Relaxed point defects in Al2Zn2Se5 (Cmc21)

Each is one defect in a periodic cell, named by the atoms that it adds and removes. Nearby atoms may have rearranged, and its site needn't be the most stable one. Unless it was free, the lattice is the bulk crystal's, which may come from another functional.

As in place of one Se atom (Al12AsSe29Zn12, charge -1), relaxed in r2SCAN:
54
Lattice="0 6.9092 -6.4783 -9.785 3.4546 0 0 6.9092 12.9567" pbc="T T T"
Se -1.917 5.76 -4.053
Se -7.872 9.234 -4.048
Se -3.838 9.172 -3.975
Al -1.675 8.068 -3.282
Zn -5.91 8.113 -3.241
Se -9.781 8.13 -0.895
Se -7.885 4.61 -0.833
Se -3.84 4.617 -0.758
Se -1.913 8.046 -0.825
Se -5.958 8.072 -0.757
Se -7.879 11.517 -0.82
Zn -3.877 2.272 0.046
Zn -5.913 5.719 0.026
Al -1.817 5.816 -0.006
Zn -3.875 9.152 -0.009
Al -7.971 9.284 -0.006
As -0.003 2.403 2.228
Se -1.883 5.746 2.413
Se -7.881 9.22 2.414
Se -0.005 9.176 2.411
Se -5.931 5.709 2.487
Se -3.849 9.191 2.482
Se -5.941 12.643 2.477
Al -8.099 4.629 3.196
Zn -3.867 4.615 3.221
Al -1.829 7.99 3.227
Zn -5.919 8.054 3.217
Al -7.96 11.457 3.237
Zn -3.875 11.541 3.246
Se -1.908 8.045 5.645
Se -9.778 8.097 5.619
Se -9.781 15.028 5.629
Se -3.829 4.611 5.717
Se -5.948 8.074 5.707
Se -7.882 11.508 5.655
Se -3.83 11.536 5.724
Se -5.954 14.997 5.728
Zn -5.909 5.703 6.467
Al -1.818 5.797 6.474
Zn -3.88 9.171 6.473
Al -7.966 9.259 6.479
Zn -5.91 12.637 6.482
Al -1.808 12.734 6.515
Al -7.978 16.198 6.52
Se -1.901 5.74 8.887
Se -0.008 9.147 8.861
Se -7.879 9.201 8.892
Se -3.843 9.185 8.954
Se -5.954 12.637 8.953
Al -1.828 7.987 9.721
Zn -5.905 8.091 9.736
Al -7.962 11.449 9.721
Zn -3.873 11.554 9.718
Se -1.921 8.057 12.121

As in place of one Se atom (Al12AsSe29Zn12, charge +1), loosely relaxed in r2SCAN:
54
Lattice="0 6.9092 -6.4783 -9.785 3.4546 0 0 6.9092 12.9567" pbc="T T T"
Se -1.829 5.945 -4.058
Se -7.992 9.388 -4.062
Se -3.916 9.219 -4.04
Zn -6.031 8.161 -3.284
Al -1.862 8.195 -3.13
Se -7.902 4.568 -0.897
Se -3.853 4.584 -0.795
Se -5.981 8.038 -0.8
Se -1.934 7.982 -0.74
Se -7.866 11.448 -0.729
Se -0.007 4.459 -0.648
Zn -3.907 2.213 -0.057
Zn -5.932 5.68 -0.064
Al -1.847 5.721 0.026
Zn -3.925 9.093 0.018
Al -7.97 9.188 0.045
Se -5.977 5.781 2.421
Se -1.965 5.788 2.429
Se -7.812 9.268 2.445
Se -9.759 12.667 2.403
Se -3.804 9.236 2.477
Se -5.887 12.684 2.495
As -0.025 3.023 3.121
Zn -3.954 4.647 3.173
Al -1.797 8.035 3.213
Zn -5.839 8.106 3.203
Al -7.92 11.514 3.224
Zn -3.804 11.58 3.235
Al -7.987 4.727 3.355
Se -9.768 7.709 5.616
Se -1.832 7.955 5.625
Se -7.915 11.408 5.632
Se -0.017 11.512 5.638
Se -3.876 4.517 5.654
Se -5.854 7.984 5.671
Se -3.814 11.502 5.714
Se -5.996 14.949 5.687
Al -1.879 5.681 6.347
Al -7.869 9.133 6.349
Zn -5.929 12.575 6.447
Zn -5.877 5.655 6.524
Zn -3.797 9.139 6.469
Al -1.809 12.727 6.475
Al -8 16.169 6.465
Se -1.843 5.741 8.775
Se -7.909 9.18 8.777
Se -9.778 12.672 8.831
Se -3.81 9.26 8.932
Se -5.958 12.68 8.917
Al -1.796 8.01 9.639
Al -7.975 11.448 9.627
Zn -5.902 8.154 9.678
Zn -3.812 11.664 9.681
Se -1.917 8.034 12.068

As in place of one Se atom (Al12AsSe29Zn12, atomic moments summing to 0.5 μB), relaxed in r2SCAN:
54
Lattice="0 6.9092 -6.4783 -9.785 3.4546 0 0 6.9092 12.9567" pbc="T T T"
Se -1.893 5.747 -4.07
Se -7.888 9.192 -4.065
Se -3.828 9.181 -4.002
Al -1.808 7.998 -3.243
Zn -5.905 8.089 -3.233
Al -7.966 11.438 -3.234
Se -0.058 4.606 -0.89
Se -7.904 4.602 -0.819
Se -3.86 4.615 -0.767
Se -5.974 8.065 -0.765
Se -1.919 8.057 -0.829
Se -7.909 11.504 -0.826
Zn -3.877 2.257 -0.006
Zn -5.928 5.716 0.008
Al -1.846 5.802 -0.016
Al -8.038 9.234 -0.032
Zn -3.904 9.155 0.009
Se -9.774 5.72 2.383
Se -1.878 5.763 2.4
Se -0.066 9.25 2.417
As -7.794 9.294 2.389
Se -5.936 5.686 2.485
Se -3.905 9.167 2.491
Se -5.988 12.615 2.504
Zn -3.849 4.623 3.241
Al -1.858 8.021 3.228
Zn -3.893 11.531 3.227
Zn -5.984 8.026 3.284
Al -8.067 11.515 3.321
Se -1.914 8.05 5.644
Se -9.755 8.137 5.563
Se -9.783 14.997 5.628
Se -3.845 4.608 5.72
Se -3.845 11.523 5.712
Se -7.917 11.558 5.73
Se -5.949 14.987 5.712
Se -5.947 8.056 5.757
Zn -5.935 5.693 6.509
Al -1.82 5.801 6.457
Zn -3.878 9.168 6.481
Al -7.951 9.286 6.487
Zn -5.904 12.637 6.486
Al -1.823 12.705 6.473
Al -7.97 16.171 6.48
Se -1.912 5.735 8.87
Se -7.89 9.204 8.897
Se -0.008 9.16 8.865
Se -3.836 9.181 8.96
Se -5.946 12.636 8.963
Al -1.817 7.981 9.711
Zn -5.91 8.08 9.712
Al -7.97 11.453 9.722
Zn -3.87 11.542 9.712
Se -1.908 8.04 12.124
